Relaxed structures: Im-3m Li(110) on P6/mmm MgB2(10-11)

14 cells of Li(110) on 9 of MgB2(10-11), with [1-1-5] along [1-210]; the film is strained by +2.1% and −0.7% in the plane and −0.9% along its normal. The learned potential PET-MAD placed the film on the substrate, for up to three pairs of terminations. DFT then relaxed up to 6 Å on each side of the interface, with the rest of the substrate held and the rest of the film rigid, and the same atoms of each slab alone.

The interface (B108Li70Mg54), relaxed in r2SCAN+rVV10:
232
Lattice="-9.2025 0 0 1.5338 -13.1615 0 0 0 35.84" pbc="T T F"
B -7.668 -10.354 6.74
B -4.6 -10.354 6.74
B -1.532 -10.354 6.74
B -6.134 -5.967 6.74
B -3.066 -5.967 6.74
B 0.001 -5.967 6.74
B -7.668 -1.579 6.74
B -4.6 -1.579 6.74
B -1.532 -1.579 6.74
Mg -6.139 -12.342 6.869
Mg -3.072 -12.342 6.869
Mg -0.004 -12.342 6.869
Mg -7.673 -7.955 6.869
Mg -4.605 -7.955 6.869
Mg -1.538 -7.955 6.869
Mg -6.139 -3.567 6.869
Mg -3.072 -3.567 6.869
Mg -0.004 -3.567 6.869
B -6.135 -9.904 7.08
B -3.067 -9.904 7.08
B 0 -9.904 7.08
B -7.669 -5.517 7.08
B -4.601 -5.517 7.08
B -1.533 -5.517 7.08
B -6.135 -1.13 7.08
B -3.067 -1.13 7.08
B 0 -1.13 7.08
B -6.135 -8.826 8.653
B -3.067 -8.826 8.653
B 0 -8.826 8.653
B -7.668 -4.439 8.653
B -4.601 -4.439 8.653
B -1.533 -4.439 8.653
B -6.135 -0.052 8.653
B -3.067 -0.052 8.653
B 0 -0.052 8.653
Mg -7.671 -10.802 9.093
Mg -4.603 -10.802 9.093
Mg -1.535 -10.802 9.093
Mg -6.137 -6.415 9.093
Mg -3.069 -6.415 9.093
Mg -0.002 -6.415 9.093
Mg -7.671 -2.028 9.093
Mg -4.603 -2.028 9.093
Mg -1.536 -2.028 9.093
B -6.135 -12.743 9.335
B -3.068 -12.743 9.335
B 0 -12.743 9.335
B -7.669 -8.356 9.335
B -4.601 -8.356 9.335
B -1.534 -8.356 9.335
B -6.135 -3.969 9.335
B -3.068 -3.969 9.335
B 0 -3.969 9.335
B -6.135 -11.68 10.764
B -3.067 -11.68 10.764
B 0 -11.68 10.764
B -7.668 -7.293 10.764
B -4.601 -7.293 10.764
B -1.533 -7.293 10.764
B -6.135 -2.906 10.764
B -3.067 -2.906 10.764
B 0 -2.906 10.764
Mg -6.137 -9.208 11.131
Mg -3.07 -9.208 11.131
Mg -0.002 -9.208 11.131
Mg -7.671 -4.821 11.131
Mg -4.603 -4.821 11.131
Mg -1.536 -4.821 11.131
Mg -6.137 -0.434 11.131
Mg -3.07 -0.434 11.131
Mg -0.002 -0.434 11.131
B -7.669 -11.138 11.458
B -4.601 -11.138 11.458
B -1.534 -11.138 11.458
B -6.135 -6.751 11.458
B -3.067 -6.751 11.458
B 0 -6.751 11.458
B -7.669 -2.364 11.458
B -4.601 -2.364 11.458
B -1.534 -2.364 11.458
B -7.669 -10.066 12.868
B -4.601 -10.066 12.868
B -1.534 -10.066 12.868
B -6.135 -5.679 12.868
B -3.067 -5.679 12.868
B 0 -5.679 12.868
B -7.669 -1.292 12.868
B -4.601 -1.292 12.868
B -1.534 -1.292 12.868
Mg -6.136 -11.999 13.209
Mg -3.066 -11.999 13.212
Mg 0 -11.998 13.216
Mg -7.669 -7.611 13.217
Mg -4.604 -7.611 13.214
Mg -1.534 -7.612 13.209
Mg -6.134 -3.224 13.213
Mg -3.069 -3.223 13.212
Mg 0.001 -3.226 13.207
B -6.141 -9.544 13.561
B -3.067 -9.548 13.558
B -0.004 -9.544 13.56
B -7.67 -5.168 13.559
B -4.608 -5.161 13.558
B -1.535 -5.167 13.553
B -6.135 -0.778 13.558
B -3.072 -0.77 13.557
B -0.003 -0.775 13.555
B -7.669 -12.838 14.998
B -4.597 -12.845 15.003
B -1.53 -12.839 15.007
B 0.001 -8.451 15.017
B -6.139 -8.447 15.007
B -3.07 -8.449 15.004
B -7.663 -4.075 15.01
B -4.601 -4.064 15.006
B -1.533 -4.066 14.991
Mg -7.665 -10.407 15.311
Mg -4.608 -10.402 15.285
Mg -1.532 -10.412 15.302
Mg -6.136 -6.019 15.327
Mg -3.074 -6.015 15.301
Mg 0.001 -6.023 15.313
Mg -7.669 -1.627 15.287
Mg -4.596 -1.631 15.315
Mg -1.533 -1.625 15.308
B 0.004 -3.589 15.648
B -6.133 -12.357 15.655
B -3.07 -12.365 15.671
B 0.003 -12.352 15.678
B -7.672 -7.967 15.693
B -4.606 -7.962 15.672
B -1.539 -7.986 15.665
B -6.138 -3.589 15.675
B -3.068 -3.573 15.666
B -6.138 -11.264 17.166
B -3.064 -11.261 17.211
B 0.004 -11.279 17.189
B -7.675 -6.892 17.24
B -4.616 -6.876 17.185
B -6.125 -2.489 17.213
B -3.064 -2.487 17.171
B 0.003 -2.475 17.163
B -1.546 -6.862 17.283
Mg -1.525 -4.372 17.349
Mg 0.042 -8.854 17.404
Mg -6.099 -8.83 17.42
Mg -3.083 -8.81 17.384
Mg -7.654 -4.447 17.448
Mg -4.558 -4.44 17.426
Mg -3.022 -0.06 17.429
Mg -9.171 -0.047 17.406
Mg -6.123 -0.041 17.42
B -4.611 -10.831 17.69
B -1.538 -10.792 17.748
B -3.088 -6.441 17.746
B -7.676 -2.063 17.684
B -7.662 -10.809 17.79
B -6.139 -6.413 17.822
B -0.022 -6.448 17.781
B -4.594 -2.021 17.786
B -1.525 -2.021 17.775
Li -6.056 -11.496 19.422
Li -0.087 -10.961 19.424
Li -3.166 -10.586 19.414
Li 0.106 -2.898 19.404
Li -3.073 -2.594 19.423
Li -6.257 -1.948 19.418
Li -4.548 -7.054 19.451
Li -7.793 -6.386 19.47
Li -1.69 -5.806 19.478
Li -1.362 -8.227 19.621
Li -7.329 -9.075 19.879
Li -5.772 -4.6 19.894
Li -1.11 -0.561 19.894
Li -4.311 -0.05 19.876
Li -5.097 -9.475 21.836
Li -8.068 -0.939 21.84
Li -3.658 -4.841 21.909
Li -7.699 -11.335 22.048
Li -1.771 -10.447 21.962
Li -0.335 -5.675 21.966
Li -1.398 -2.852 22.047
Li -4.28 -12.281 22.12
Li -2.813 -7.614 22.093
Li -6.237 -6.698 22.085
Li -7.34 -3.781 22.095
Li -4.797 -2.081 22.059
Li 0.424 -8.461 22.165
Li -2.502 -0.064 22.23
Li -2.564 -12.75 24.452
Li -5.961 -11.81 24.452
Li -0.154 -10.87 24.452
Li -3.55 -9.93 24.452
Li -6.947 -8.99 24.452
Li -1.14 -8.05 24.452
Li -4.537 -7.109 24.452
Li -7.933 -6.169 24.452
Li -2.126 -5.229 24.452
Li -5.523 -4.289 24.452
Li 0.284 -3.349 24.452
Li -3.112 -2.409 24.452
Li -6.509 -1.469 24.452
Li -0.702 -0.529 24.452
Li -4.267 -12.29 26.852
Li -7.663 -11.35 26.852
Li -1.857 -10.41 26.852
Li -5.253 -9.47 26.852
Li 0.554 -8.53 26.852
Li -2.843 -7.59 26.852
Li -6.239 -6.65 26.852
Li -0.432 -5.71 26.852
Li -3.829 -4.77 26.852
Li -7.225 -3.829 26.852
Li -1.418 -2.889 26.852
Li -4.815 -1.949 26.852
Li -8.211 -1.009 26.852
Li -2.404 -0.069 26.852
Li -2.574 -12.752 29.199
Li -5.97 -11.811 29.199
Li -0.163 -10.871 29.199
Li -3.56 -9.931 29.199
Li -6.956 -8.991 29.199
Li -1.149 -8.051 29.199
Li -4.545 -7.111 29.199
Li -7.942 -6.171 29.199
Li -2.135 -5.231 29.199
Li -5.532 -4.291 29.199
Li 0.275 -3.35 29.199
Li -3.121 -2.41 29.199
Li -6.518 -1.47 29.199
Li -0.711 -0.53 29.199

The strained slab of Im-3m Li(110) alone (Li70), relaxed in r2SCAN+rVV10:
70
Lattice="-9.2025 0 0 1.5338 -13.1615 0 0 0 23.04" pbc="T T F"
Li -2.555 -12.757 6.776
Li -5.951 -11.817 6.776
Li -0.145 -10.877 6.776
Li -3.541 -9.937 6.776
Li -6.937 -8.997 6.776
Li -1.131 -8.057 6.776
Li -4.527 -7.117 6.776
Li -7.923 -6.176 6.776
Li -2.116 -5.236 6.776
Li -5.513 -4.296 6.776
Li 0.294 -3.356 6.776
Li -3.103 -2.416 6.776
Li -6.499 -1.476 6.776
Li -0.692 -0.536 6.776
Li -4.247 -12.293 9.121
Li -7.643 -11.353 9.121
Li -1.837 -10.413 9.121
Li -5.233 -9.473 9.121
Li 0.573 -8.533 9.121
Li -2.823 -7.593 9.121
Li -6.219 -6.653 9.121
Li -0.413 -5.713 9.121
Li -3.809 -4.773 9.121
Li -7.205 -3.832 9.121
Li -1.399 -2.892 9.121
Li -4.795 -1.952 9.121
Li -8.191 -1.012 9.121
Li -2.385 -0.072 9.121
Li -2.545 -12.757 11.517
Li -5.942 -11.817 11.517
Li -0.135 -10.877 11.517
Li -3.531 -9.937 11.517
Li -6.928 -8.996 11.517
Li -1.121 -8.056 11.517
Li -4.517 -7.116 11.517
Li -7.914 -6.176 11.517
Li -2.107 -5.236 11.517
Li -5.503 -4.296 11.517
Li 0.303 -3.356 11.517
Li -3.093 -2.416 11.517
Li -6.489 -1.476 11.517
Li -0.683 -0.535 11.517
Li -4.248 -12.297 13.917
Li -7.644 -11.357 13.917
Li -1.838 -10.417 13.917
Li -5.234 -9.477 13.917
Li 0.573 -8.537 13.917
Li -2.824 -7.597 13.917
Li -6.22 -6.657 13.917
Li -0.413 -5.716 13.917
Li -3.809 -4.776 13.917
Li -7.206 -3.836 13.917
Li -1.399 -2.896 13.917
Li -4.795 -1.956 13.917
Li -8.192 -1.016 13.917
Li -2.385 -0.076 13.917
Li -2.555 -12.758 16.264
Li -5.951 -11.818 16.264
Li -0.144 -10.878 16.264
Li -3.541 -9.938 16.264
Li -6.937 -8.998 16.264
Li -1.13 -8.058 16.264
Li -4.526 -7.118 16.264
Li -7.923 -6.178 16.264
Li -2.116 -5.237 16.264
Li -5.512 -4.297 16.264
Li 0.294 -3.357 16.264
Li -3.102 -2.417 16.264
Li -6.498 -1.477 16.264
Li -0.692 -0.537 16.264
